Relaxed crystal structures

CO2 (P42/mnm), relaxed in r2SCAN:
{"group": "P4_2/mnm", "cell": {"a": 4.366, "c": 4.639}, "sites": [["C", "2a", 0, 0, 0], ["O", "4f", 0.1879, 0.1879, 0]]}

CaCl2 (P42/mnm), relaxed in r2SCAN:
{"group": "P4_2/mnm", "cell": {"a": 6.404, "c": 4.166}, "sites": [["Ca", "2a", 0, 0, 0], ["Cl", "4f", 0.303, 0.303, 0]]}
